Relaxed structures from a DFT study of these cases:
- the reaction Hf(NMe2)3* + F* + HNMe2(g) → Hf(NMe2)4* + HF(g) at a top Hf atom (originally bonded to 5 F and 1 O) on amorphous HfO2 with 6.7 F per nm²
- a top Hf atom (originally bonded to 5 F and 1 O) carrying 3 NMe2 (the surface has 3 F fewer) on amorphous HfO2 with 6.7 F per nm²
- the reaction Hf* + 4 F* → Hf vacancy + HfF4(g) at a top Hf atom (originally bonded to 5 F and 1 O) on amorphous HfO2 with 6.7 F per nm²
- a top Hf atom (originally bonded to 5 F and 1 O) carrying 4 NMe2 (the surface has 4 F fewer) on amorphous HfO2 with 6.7 F per nm²
- the reaction Hf(NMe2)4* → Hf vacancy + Hf(NMe2)4(g) at a top Hf atom (originally bonded to 5 F and 1 O) on amorphous HfO2 with 6.7 F per nm²
- the reaction Hf* + 4 F* + 4 HNMe2(g) → Hf vacancy + Hf(NMe2)4(g) + 4 HF(g) at a top Hf atom (originally bonded to 5 F and 1 O) on amorphous HfO2 with 6.7 F per nm²
- the reaction Hf* + 4 F* + 4 Ga(NMe2)3(g) → Hf vacancy + Hf(NMe2)4(g) + 4 GaF(NMe2)2(g) at a top Hf atom (originally bonded to 5 F and 1 O) on amorphous HfO2 with 6.7 F per nm²
- the reaction Hf(NMe2)3* + F* + Ga(NMe2)3(g) → Hf(NMe2)4* + GaF(NMe2)2(g) at a top Hf atom (originally bonded to 5 F and 1 O) on amorphous HfO2 with 6.7 F per nm²

They can include metastable forms and reference structures, such as a clean host or a free molecule. Learned potentials proposed many of the starting structures, and made any amorphous part.

A slab (C8F4H30Hf28N4O55), relaxed in r2SCAN+rVV10 with the first 49 atoms held:
129
Lattice="11.0452 0 0 -0.3012 10.8186 0 0 0 32.5" pbc="T T F"
H 3.936 6.808 6
O 4.147 7.473 6.655
H 0.503 1.544 7.021
H 2.618 3.776 7.005
O 1.034 0.885 7.479
O 1.971 3.436 7.627
H 6.892 8.544 7.691
O 1.544 9.102 7.869
O 9.528 8.735 8.066
Hf 3.057 7.979 8.209
H 4.377 10.627 8.22
O 2.018 6.307 8.3
O 4.565 9.685 8.312
O 6.901 8.257 8.61
Hf -0.088 9.996 8.559
O 10.165 4.413 8.75
Hf 2.333 1.742 8.914
O 4.261 1.958 8.916
Hf 1.026 4.792 8.981
H 6.879 6.044 8.958
O 9.872 0.572 9.287
O 6.962 5.309 9.578
O 7.571 2.533 9.751
Hf 8.725 8.243 9.782
O 1.72 0.124 9.932
Hf 5.617 9.168 10.042
O 1.548 3.061 10.13
Hf 8.717 4.309 10.109
O 3.958 7.954 10.117
Hf 5.618 2.347 10.356
O 9.403 6.454 10.389
O 10.53 9.066 10.431
O 5.564 0.263 10.567
Hf 8.797 1.012 10.78
O 7.66 9.826 10.836
O 0.983 5.385 10.872
O 5.046 4.194 10.951
O 6.887 7.56 10.973
O 9.74 2.813 11.216
Hf 6.206 5.764 11.69
O 1.466 8.172 11.661
Hf 0.733 10.249 11.7
Hf -0.152 6.857 11.828
Hf 0.517 3.438 11.92
O 7.726 4.499 11.956
O 4.279 2.079 12.061
O 6.846 1.814 12.203
Hf 3.387 7.977 12.179
O 5.192 9.052 12.168
O 9.953 0.188 12.262
O 0.993 1.501 12.348
O 4.169 6.139 12.351
O 10.283 5.051 12.596
O 2.776 10.183 12.585
Hf 5.148 0.308 12.665
Hf 7.39 8.72 12.733
Hf 4.047 3.961 12.789
O 9.398 8.099 12.83
O 2.064 4.156 13.195
O 6.759 6.882 13.396
O 6.714 10.473 13.487
Hf 7.386 3.164 13.607
O 5.783 4.383 13.602
O 0.423 9.915 13.717
Hf 10.737 1.065 13.992
O 0.398 6.849 13.963
O -0.06 3.154 14.169
O 8.806 1.777 14.349
O 3.019 8.072 14.279
O 4.473 0.063 14.571
O 3.807 2.803 14.581
Hf 10.277 5.155 14.586
Hf 2.235 10.077 14.749
O 8.28 4.742 14.787
Hf 10.183 8.598 14.786
O 7.834 8.682 14.91
O 1.526 1.219 15.037
O 6.407 1.91 15.022
Hf 1.876 3.317 15.072
Hf 7.821 0.186 15.174
Hf 7.486 6.62 15.197
O 9.539 10.501 15.352
Hf 1.983 6.753 15.469
O 9.476 6.828 15.645
O 3.265 5.171 15.742
O 0.773 4.958 15.843
O 0.972 8.662 15.82
Hf 4.634 1.652 15.918
F 6.079 6.354 16.475
F 3.311 0.129 16.65
F 6.609 0.018 16.754
H 6.863 3.971 16.817
F 2.792 2.817 16.893
H 4.08 8.123 17.15
N 5.198 2.971 17.624
N 2.405 6.887 17.604
H 7.277 2.496 17.696
C 6.608 3.37 17.688
H 2.635 8.993 17.708
Hf 3.572 4.826 17.788
C 3.227 8.085 17.838
H 1.034 2.7 18.011
H 0.64 7.932 18.117
H 0.54 6.161 18.287
C 1.186 7.03 18.414
H 5.705 7.427 18.392
H 5.428 1.02 18.522
H 6.819 3.959 18.585
C 4.934 1.988 18.71
H 3.862 1.817 18.826
C 0.984 3.28 18.928
H 0.038 3.846 18.927
H 3.624 8.083 18.858
N 2.123 4.167 19.104
N 4.868 5.65 19.18
H 6.848 6.388 19.243
C 5.807 6.753 19.234
H 1.437 7.125 19.474
H 5.325 2.338 19.668
H 0.922 2.564 19.761
H 5.67 7.335 20.158
H 4.396 4.01 20.442
C 1.982 4.762 20.429
C 5.063 4.869 20.394
H 6.097 4.5 20.479
H 0.97 5.165 20.569
H 2.687 5.577 20.584
H 2.137 4.01 21.217
H 4.875 5.482 21.288

A slab (C8F4H30Hf28N4O55), relaxed in r2SCAN+rVV10 with the first 49 atoms held:
129
Lattice="11.0452 0 0 -0.3012 10.8186 0 0 0 32.5" pbc="T T F"
H 3.936 6.808 6
O 4.147 7.473 6.655
H 0.503 1.544 7.021
H 2.618 3.776 7.005
O 1.034 0.885 7.479
O 1.971 3.436 7.627
H 6.892 8.544 7.691
O 1.544 9.102 7.869
O 9.528 8.735 8.066
Hf 3.057 7.979 8.209
H 4.377 10.627 8.22
O 2.018 6.307 8.3
O 4.565 9.685 8.312
O 6.901 8.257 8.61
Hf -0.088 9.996 8.559
O 10.165 4.413 8.75
Hf 2.333 1.742 8.914
O 4.261 1.958 8.916
Hf 1.026 4.792 8.981
H 6.879 6.044 8.958
O 9.872 0.572 9.287
O 6.962 5.309 9.578
O 7.571 2.533 9.751
Hf 8.725 8.243 9.782
O 1.72 0.124 9.932
Hf 5.617 9.168 10.042
O 1.548 3.061 10.13
Hf 8.717 4.309 10.109
O 3.958 7.954 10.117
Hf 5.618 2.347 10.356
O 9.403 6.454 10.389
O 10.53 9.066 10.431
O 5.564 0.263 10.567
Hf 8.797 1.012 10.78
O 7.66 9.826 10.836
O 0.983 5.385 10.872
O 5.046 4.194 10.951
O 6.887 7.56 10.973
O 9.74 2.813 11.216
Hf 6.206 5.764 11.69
O 1.466 8.172 11.661
Hf 0.733 10.249 11.7
Hf -0.152 6.857 11.828
Hf 0.517 3.438 11.92
O 7.726 4.499 11.956
O 4.279 2.079 12.061
O 6.846 1.814 12.203
Hf 3.387 7.977 12.179
O 5.192 9.052 12.168
O 9.977 0.187 12.24
O 4.184 6.146 12.349
O 1.024 1.5 12.37
O 10.297 5.042 12.6
O 2.793 10.196 12.576
Hf 5.164 0.325 12.694
Hf 4.012 3.984 12.78
O 9.396 8.095 12.809
Hf 7.371 8.687 12.781
O 2.025 4.152 13.191
O 6.771 6.865 13.496
Hf 7.415 3.198 13.598
O 5.776 4.336 13.606
O 6.642 10.421 13.583
O 0.405 9.875 13.669
Hf 10.743 1.055 13.969
O 0.395 6.875 13.952
O -0.064 3.128 14.214
O 2.939 8.092 14.187
O 8.829 1.757 14.284
O 3.74 2.888 14.54
Hf 10.334 5.152 14.576
Hf 2.188 10.054 14.626
O 4.303 0.234 14.689
O 8.344 4.758 14.701
H 5.12 8.364 14.796
Hf 10.181 8.571 14.757
O 7.977 8.71 14.928
O 1.534 1.124 15.074
O 6.478 1.874 15.096
Hf 1.857 3.208 15.092
Hf 7.954 0.185 15.215
O 9.648 10.518 15.336
Hf 7.544 6.631 15.386
Hf 2.031 6.808 15.498
O 3.622 5.594 15.574
O 9.542 6.808 15.675
O 0.953 4.986 15.769
C 5.181 8.636 15.842
O 1.027 8.692 15.825
Hf 4.704 1.848 15.939
H 5.71 9.585 15.957
H 4.171 8.853 16.206
H 7.261 3.382 16.596
N 5.812 7.603 16.64
F 5.099 3.716 16.816
F 2.738 2.752 16.871
F 7.49 0.226 17.096
N 7.209 5.42 17.211
Hf 4.759 5.742 17.222
H 8.741 3.961 17.34
C 7.644 4.025 17.374
F 4.466 0.653 17.456
N 2.749 7.01 17.619
H 3.094 9.118 17.784
H 2.037 5.026 18.033
H 8.092 7.231 17.991
C 5.998 8.227 17.98
H 6.857 8.903 17.996
H 9.042 5.785 18.203
C 8.016 6.164 18.206
H 5.122 8.829 18.23
H 7.319 3.63 18.344
H 0.834 6.304 18.269
C 2.586 8.304 18.301
C 1.9 6.053 18.376
H 1.528 8.579 18.361
H 6.14 7.484 18.763
H 4.338 3.068 18.863
N 4.626 5.14 19.199
H 7.616 6.054 19.222
H 2.982 8.261 19.322
H 2.144 6.089 19.441
C 4.341 3.794 19.67
H 4.666 7.079 20.062
H 3.357 3.746 20.163
C 4.621 6.028 20.348
H 5.086 3.474 20.413
H 5.472 5.825 21.016
H 3.712 5.9 20.956

A slab (C8F4H30Hf28N4O55), relaxed in r2SCAN+rVV10 with the first 49 atoms held:
129
Lattice="11.0452 0 0 -0.3012 10.8186 0 0 0 32.5" pbc="T T F"
H 3.936 6.808 6
O 4.147 7.473 6.655
H 0.503 1.544 7.021
H 2.618 3.776 7.005
O 1.034 0.885 7.479
O 1.971 3.436 7.627
H 6.892 8.544 7.691
O 1.544 9.102 7.869
O 9.528 8.735 8.066
Hf 3.057 7.979 8.209
H 4.377 10.627 8.22
O 2.018 6.307 8.3
O 4.565 9.685 8.312
O 6.901 8.257 8.61
Hf -0.088 9.996 8.559
O 10.165 4.413 8.75
Hf 2.333 1.742 8.914
O 4.261 1.958 8.916
Hf 1.026 4.792 8.981
H 6.879 6.044 8.958
O 9.872 0.572 9.287
O 6.962 5.309 9.578
O 7.571 2.533 9.751
Hf 8.725 8.243 9.782
O 1.72 0.124 9.932
Hf 5.617 9.168 10.042
O 1.548 3.061 10.13
Hf 8.717 4.309 10.109
O 3.958 7.954 10.117
Hf 5.618 2.347 10.356
O 9.403 6.454 10.389
O 10.53 9.066 10.431
O 5.564 0.263 10.567
Hf 8.797 1.012 10.78
O 7.66 9.826 10.836
O 0.983 5.385 10.872
O 5.046 4.194 10.951
O 6.887 7.56 10.973
O 9.74 2.813 11.216
Hf 6.206 5.764 11.69
O 1.466 8.172 11.661
Hf 0.733 10.249 11.7
Hf -0.152 6.857 11.828
Hf 0.517 3.438 11.92
O 7.726 4.499 11.956
O 4.279 2.079 12.061
O 6.846 1.814 12.203
Hf 3.387 7.977 12.179
O 5.192 9.052 12.168
O 9.956 0.199 12.265
O 0.987 1.51 12.354
O 4.164 6.135 12.353
O 10.281 5.044 12.605
O 2.763 10.188 12.59
Hf 5.169 0.317 12.667
Hf 7.38 8.682 12.741
Hf 4.024 3.96 12.778
O 9.4 8.113 12.817
O 2.048 4.161 13.218
O 6.802 6.847 13.395
O 6.721 10.457 13.479
Hf 7.376 3.171 13.602
O 5.758 4.36 13.622
O 0.412 9.9 13.719
O 0.387 6.865 13.94
Hf 10.734 1.073 13.996
O -0.059 3.158 14.235
O 3.012 8.058 14.249
O 8.798 1.793 14.358
O 4.461 0.042 14.568
O 3.776 2.783 14.551
Hf 10.267 5.162 14.589
Hf 2.215 10.102 14.741
O 8.255 4.761 14.825
Hf 10.153 8.595 14.761
O 7.84 8.676 14.911
O 1.529 1.187 15.017
O 6.372 1.865 14.959
Hf 1.883 3.333 15.139
Hf 7.807 0.196 15.159
Hf 7.464 6.64 15.296
O 9.529 10.504 15.348
Hf 1.994 6.803 15.425
O 9.482 6.842 15.637
O 3.269 5.078 15.734
F 5.359 6.722 15.68
O 0.789 5.027 15.838
O 0.984 8.614 15.841
Hf 4.58 1.646 15.889
F 3.294 0.123 16.643
H 7.251 3.79 16.646
F 6.615 0.011 16.765
F 2.756 2.665 16.887
H 4.204 8.809 16.955
Hf 4.603 5.44 17.178
H 6.094 8.31 17.238
N 5.37 3.11 17.364
N 3.01 7.113 17.364
H 7.307 2.235 17.476
C 6.826 3.223 17.472
N 6.982 6.368 17.478
H 7.795 8.338 17.703
C 3.554 8.417 17.737
C 6.843 7.804 17.841
H 8.559 4.982 17.861
H 2.748 9.134 17.898
H 1.517 5.823 18.168
H 1.12 7.556 18.204
C 8.119 5.882 18.284
H 8.912 6.637 18.311
C 1.928 6.822 18.323
H 7.088 3.699 18.42
H 5.498 1.353 18.565
H 3.916 2.17 18.632
C 4.988 2.331 18.568
H 4.129 8.351 18.672
H 6.571 7.942 18.895
H 2.598 3.905 19.009
N 4.269 5.184 19.204
H 7.829 5.668 19.321
H 2.297 6.889 19.349
H 5.311 2.85 19.477
C 3.174 4.424 19.779
H 5.831 6.428 19.865
H 2.481 5.066 20.341
C 4.986 5.865 20.259
H 3.541 3.668 20.487
H 4.342 6.567 20.815
H 5.383 5.15 20.998

A slab (C8F4H30Hf28N4O55), relaxed in r2SCAN+rVV10 with the first 49 atoms held:
129
Lattice="11.0452 0 0 -0.3012 10.8186 0 0 0 32.5" pbc="T T F"
H 3.936 6.808 6
O 4.147 7.473 6.655
H 0.503 1.544 7.021
H 2.618 3.776 7.005
O 1.034 0.885 7.479
O 1.971 3.436 7.627
H 6.892 8.544 7.691
O 1.544 9.102 7.869
O 9.528 8.735 8.066
Hf 3.057 7.979 8.209
H 4.377 10.627 8.22
O 2.018 6.307 8.3
O 4.565 9.685 8.312
O 6.901 8.257 8.61
Hf -0.088 9.996 8.559
O 10.165 4.413 8.75
Hf 2.333 1.742 8.914
O 4.261 1.958 8.916
Hf 1.026 4.792 8.981
H 6.879 6.044 8.958
O 9.872 0.572 9.287
O 6.962 5.309 9.578
O 7.571 2.533 9.751
Hf 8.725 8.243 9.782
O 1.72 0.124 9.932
Hf 5.617 9.168 10.042
O 1.548 3.061 10.13
Hf 8.717 4.309 10.109
O 3.958 7.954 10.117
Hf 5.618 2.347 10.356
O 9.403 6.454 10.389
O 10.53 9.066 10.431
O 5.564 0.263 10.567
Hf 8.797 1.012 10.78
O 7.66 9.826 10.836
O 0.983 5.385 10.872
O 5.046 4.194 10.951
O 6.887 7.56 10.973
O 9.74 2.813 11.216
Hf 6.206 5.764 11.69
O 1.466 8.172 11.661
Hf 0.733 10.249 11.7
Hf -0.152 6.857 11.828
Hf 0.517 3.438 11.92
O 7.726 4.499 11.956
O 4.279 2.079 12.061
O 6.846 1.814 12.203
Hf 3.387 7.977 12.179
O 5.192 9.052 12.168
O 9.946 0.174 12.259
O 4.153 6.146 12.346
O 0.985 1.497 12.364
O 10.296 5.053 12.616
O 2.771 10.191 12.588
Hf 5.14 0.322 12.677
Hf 7.374 8.716 12.743
Hf 4.023 3.97 12.762
O 9.394 8.088 12.823
O 2.045 4.147 13.186
O 6.747 6.884 13.406
O 6.681 10.454 13.534
Hf 7.354 3.168 13.629
O 5.77 4.413 13.586
O 0.412 9.883 13.722
Hf 10.692 1.039 13.983
O 0.416 6.864 13.959
O 10.955 3.12 14.207
O 8.778 1.769 14.333
O 3.037 8.107 14.28
O 3.818 2.847 14.505
O 4.426 0.165 14.576
Hf 10.35 5.122 14.59
Hf 2.254 10.099 14.74
O 8.332 4.717 14.782
Hf 10.143 8.595 14.769
O 7.883 8.643 14.901
O 1.502 1.14 15.035
O 6.386 1.956 15.063
Hf 1.893 3.159 15.067
Hf 7.776 0.228 15.203
Hf 7.534 6.59 15.191
O 9.509 10.502 15.354
Hf 1.948 6.862 15.472
O 9.529 6.795 15.647
O 0.985 4.973 15.743
F 3.575 5.499 15.712
O 0.981 8.631 15.857
Hf 4.545 1.745 16
F 6.245 6.414 16.593
F 3.312 0.106 16.67
O 2.917 2.954 16.787
F 6.29 10.816 16.781
H 7.126 3.805 17.015
H 4.16 7.7 17.035
H 7.337 2.158 17.627
N 2.378 6.693 17.633
H 2.847 8.776 17.603
N 5.35 2.899 17.714
C 6.798 3.103 17.782
C 3.343 7.813 17.759
H 0.634 3.979 17.884
Hf 3.518 4.644 17.923
H 0.44 6.212 18.309
H 0.802 7.948 18.287
C 1.217 6.955 18.495
H 6.692 5.442 18.575
H 0.818 2.443 18.748
H 3.812 7.84 18.744
H 3.916 1.79 18.84
H 7.101 3.477 18.763
H 5.566 1.123 18.89
C 4.978 2.052 18.872
C 0.883 3.537 18.85
N 2.2 3.951 19.297
N 4.739 5.509 19.357
C 6.161 5.762 19.461
H 0.109 3.858 19.563
H 6.348 6.84 19.578
H 1.479 6.91 19.557
H 5.164 2.58 19.816
H 6.601 5.265 20.341
H 3.034 5.989 20.526
C 4.116 6.107 20.532
C 2.434 3.474 20.643
H 4.343 7.181 20.601
H 2.285 2.385 20.701
H 3.449 3.689 20.968
H 1.738 3.932 21.362
H 4.5 5.652 21.459

A slab (C8F4H30Hf28N4O55), relaxed in r2SCAN+rVV10 with the first 49 atoms held:
129
Lattice="11.0452 0 0 -0.3012 10.8186 0 0 0 32.5" pbc="T T F"
H 3.936 6.808 6
O 4.147 7.473 6.655
H 0.503 1.544 7.021
H 2.618 3.776 7.005
O 1.034 0.885 7.479
O 1.971 3.436 7.627
H 6.892 8.544 7.691
O 1.544 9.102 7.869
O 9.528 8.735 8.066
Hf 3.057 7.979 8.209
H 4.377 10.627 8.22
O 2.018 6.307 8.3
O 4.565 9.685 8.312
O 6.901 8.257 8.61
Hf -0.088 9.996 8.559
O 10.165 4.413 8.75
Hf 2.333 1.742 8.914
O 4.261 1.958 8.916
Hf 1.026 4.792 8.981
H 6.879 6.044 8.958
O 9.872 0.572 9.287
O 6.962 5.309 9.578
O 7.571 2.533 9.751
Hf 8.725 8.243 9.782
O 1.72 0.124 9.932
Hf 5.617 9.168 10.042
O 1.548 3.061 10.13
Hf 8.717 4.309 10.109
O 3.958 7.954 10.117
Hf 5.618 2.347 10.356
O 9.403 6.454 10.389
O 10.53 9.066 10.431
O 5.564 0.263 10.567
Hf 8.797 1.012 10.78
O 7.66 9.826 10.836
O 0.983 5.385 10.872
O 5.046 4.194 10.951
O 6.887 7.56 10.973
O 9.74 2.813 11.216
Hf 6.206 5.764 11.69
O 1.466 8.172 11.661
Hf 0.733 10.249 11.7
Hf -0.152 6.857 11.828
Hf 0.517 3.438 11.92
O 7.726 4.499 11.956
O 4.279 2.079 12.061
O 6.846 1.814 12.203
Hf 3.387 7.977 12.179
O 5.192 9.052 12.168
O 9.966 0.174 12.242
O 0.978 1.501 12.362
O 4.143 6.15 12.38
Hf 5.149 0.322 12.64
O 10.32 5.047 12.645
O 2.784 10.21 12.579
Hf 7.358 8.7 12.748
Hf 4.002 3.93 12.812
O 9.37 8.1 12.778
O 2.034 4.062 13.21
O 6.749 6.873 13.421
O 6.676 10.459 13.54
Hf 7.393 3.217 13.61
O 5.787 4.417 13.591
O 0.416 9.897 13.711
O 0.392 6.943 13.916
Hf 10.724 1.072 13.972
O 8.797 1.767 14.211
O -0.057 3.132 14.342
O 3.035 8.15 14.273
O 4.436 0.223 14.556
O 3.861 2.897 14.595
Hf 10.456 5.13 14.61
Hf 10.1 8.602 14.715
Hf 2.248 10.173 14.707
O 8.413 4.716 14.757
O 7.909 8.625 14.885
O 1.543 1.134 15.029
Hf 7.824 0.263 15.159
O 6.533 2.05 15.207
Hf 7.59 6.551 15.205
Hf 1.933 3.146 15.295
O 9.508 10.515 15.309
Hf 1.902 7.08 15.492
O 1.236 5.127 15.636
O 9.58 6.8 15.65
O 0.906 8.724 15.885
Hf 4.737 1.594 16.034
F 3.266 0.002 16.638
F 6.135 10.752 16.574
H 9.914 2.091 16.673
F 6.438 6.327 16.7
O 3.268 2.844 16.847
H 0.03 0.798 17.075
F 3.021 6.929 17.052
C 10.704 1.774 17.381
N 0.735 2.759 17.429
H 10.368 4.362 17.406
C 0.168 3.976 18.012
H 5.382 3.581 18.082
H 0.906 4.773 18.083
N 4.834 1.535 18.297
H 10.209 1.662 18.357
H 6.736 2.486 18.444
H 2.496 9.414 18.413
Hf 2.584 2.037 18.569
C 5.674 2.691 18.649
H 3.229 4.895 18.611
H 4.48 10.291 18.729
H 0.783 9.226 18.787
H 6.358 0.222 18.989
H 10.8 3.79 19.015
C 5.277 0.377 19.077
C 1.73 9.658 19.144
N 1.921 0.268 19.329
H 5.589 2.947 19.714
C 3.132 4.768 19.692
H 10.958 0.138 19.997
N 2.782 3.399 20.045
H 2.368 5.477 20.038
H 5.043 0.512 20.142
H 4.088 5.066 20.146
H 1.982 9.156 20.091
C 0.877 0.579 20.292
H 0.713 1.665 20.375
H 1.115 0.214 21.302
C 2.708 3.232 21.481
H 2.526 2.191 21.748
H 1.908 3.845 21.923
H 3.65 3.538 21.96

A molecule (C8H24HfN4), relaxed in r2SCAN+rVV10:
37
C8H24HfN4
Hf 0.001 0 0
N 1.001 -1.54 -0.876
C 1.137 -1.895 -2.27
C 1.638 -2.506 -0.003
H 0.686 -2.876 -2.487
H 2.193 -1.952 -2.572
H 0.644 -1.155 -2.903
H 1.219 -3.516 -0.129
H 1.504 -2.227 1.049
H 2.72 -2.574 -0.19
N -1.18 -0.71 1.497
C -1.307 -0.289 2.873
C -1.998 -1.87 1.203
H -1.006 -1.084 3.573
H -2.345 -0.019 3.121
H -0.677 0.581 3.067
H -1.735 -2.73 1.838
H -1.868 -2.183 0.161
H -3.068 -1.666 1.355
N 1.343 1.321 0.77
C 0.842 2.622 1.166
C 2.773 1.215 0.938
H -0.241 2.686 1.011
H 1.304 3.435 0.585
H 1.035 2.829 2.229
H 3.072 1.366 1.986
H 3.312 1.966 0.339
H 3.123 0.228 0.627
N -1.158 0.928 -1.39
C -2.595 0.962 -1.537
C -0.49 1.761 -2.37
H -2.91 0.602 -2.528
H -2.994 1.981 -1.423
H -3.072 0.332 -0.784
H -0.806 2.813 -2.3
H -0.693 1.426 -3.398
H 0.596 1.737 -2.225
